Relaxed structures: In0.125Ga0.875As/Al0.0625Ga0.9375As0.75P0.25 on GaAs(001)

Each layer is strained to the substrate's lattice, and an alloy is one quasirandom cell.

A superlattice of the two layers (Al2As43Ga42In4P5), relaxed in r2SCAN:
96
Lattice="7.9917 0 0 0 7.9917 0 0 0 33.9137" pbc="T T T"
Ga 0.022 4.021 0.742
Ga 3.976 4.011 0.748
In 0.033 7.979 0.728
Ga 3.953 7.98 0.728
As 5.997 4.09 2.111
As 1.998 3.997 2.207
As 5.896 7.898 2.168
As 2.086 0.006 2.29
In 5.983 2.012 3.639
Ga 5.976 5.982 3.642
Ga 2.016 2.019 3.668
Ga 2.013 5.98 3.659
As 0.086 1.997 5.145
As 3.999 5.979 5.086
As 7.987 5.994 5.061
As 3.915 2.006 5.169
Ga 0.013 4.012 6.516
Ga 3.985 4.01 6.52
Ga 0.014 7.974 6.518
Ga 3.983 7.973 6.522
As 2.011 4.009 7.927
As 5.982 3.996 7.907
As 1.998 7.978 7.947
As 5.994 7.99 7.927
Ga 2.014 2.01 9.336
Ga 5.979 2.01 9.335
Ga 2.012 5.982 9.336
Ga 5.976 5.98 9.333
As 0.001 2.08 10.709
As 0.009 5.912 10.687
As 3.996 1.99 10.788
As 3.982 5.997 10.767
Ga 0.023 4.011 12.183
Ga 3.982 4.006 12.186
In 0.017 7.979 12.218
Ga 3.982 7.975 12.211
As 2.004 3.994 13.642
As 5.998 4.08 13.553
As 2.095 0.004 13.748
As 5.898 7.897 13.683
Ga 2.023 2.025 15.114
In 5.983 2.036 15.123
Ga 5.974 5.946 15.112
Ga 2.02 5.968 15.104
As 0.007 5.979 16.508
As 3.991 5.953 16.55
As 0.104 2.009 16.603
As 3.904 2.028 16.639
Al 0.016 7.97 17.937
Ga 3.981 7.968 17.949
Ga 0.06 4.017 17.988
Ga 3.937 4.012 18.031
As 5.997 7.989 19.34
P 1.99 4.014 19.376
As 6.002 3.997 19.358
As 1.995 7.968 19.356
Ga 2 2.038 20.702
Ga 1.997 5.95 20.732
Ga 5.991 1.996 20.764
Ga 5.995 5.994 20.764
As 0.023 2.001 22.134
As 0.017 5.989 22.147
As 3.979 5.987 22.147
As 3.972 2.005 22.151
Ga 0.054 0.002 23.537
Ga 0.047 3.993 23.545
Ga 3.948 4.005 23.563
Ga 3.94 7.984 23.552
P 1.988 4.004 24.908
As 6.003 4.003 24.905
P 1.986 7.985 24.903
As 6.004 7.986 24.901
Ga 1.991 1.997 26.202
Ga 1.952 5.997 26.24
Ga 6.001 2.004 26.286
Ga 6.044 5.99 26.318
As 3.973 1.996 27.632
As 3.975 5.998 27.634
As 0.024 2.003 27.655
P 0.025 5.991 27.651
Ga 3.985 0.002 29.037
Ga 0.051 4.041 29.026
Ga 3.94 3.997 29.023
Al 0.01 7.949 29.003
As 1.989 0.004 30.429
P 2.01 3.998 30.384
As 5.976 4.005 30.378
As 6.001 7.987 30.422
Ga 2.016 5.932 31.748
Ga 5.981 2.022 31.807
Ga 2.005 2.067 31.775
Ga 5.966 5.974 31.817
As 0.025 5.898 33.129
As 3.983 2.012 33.238
As 0.007 2.103 33.168
As 3.959 5.984 33.222
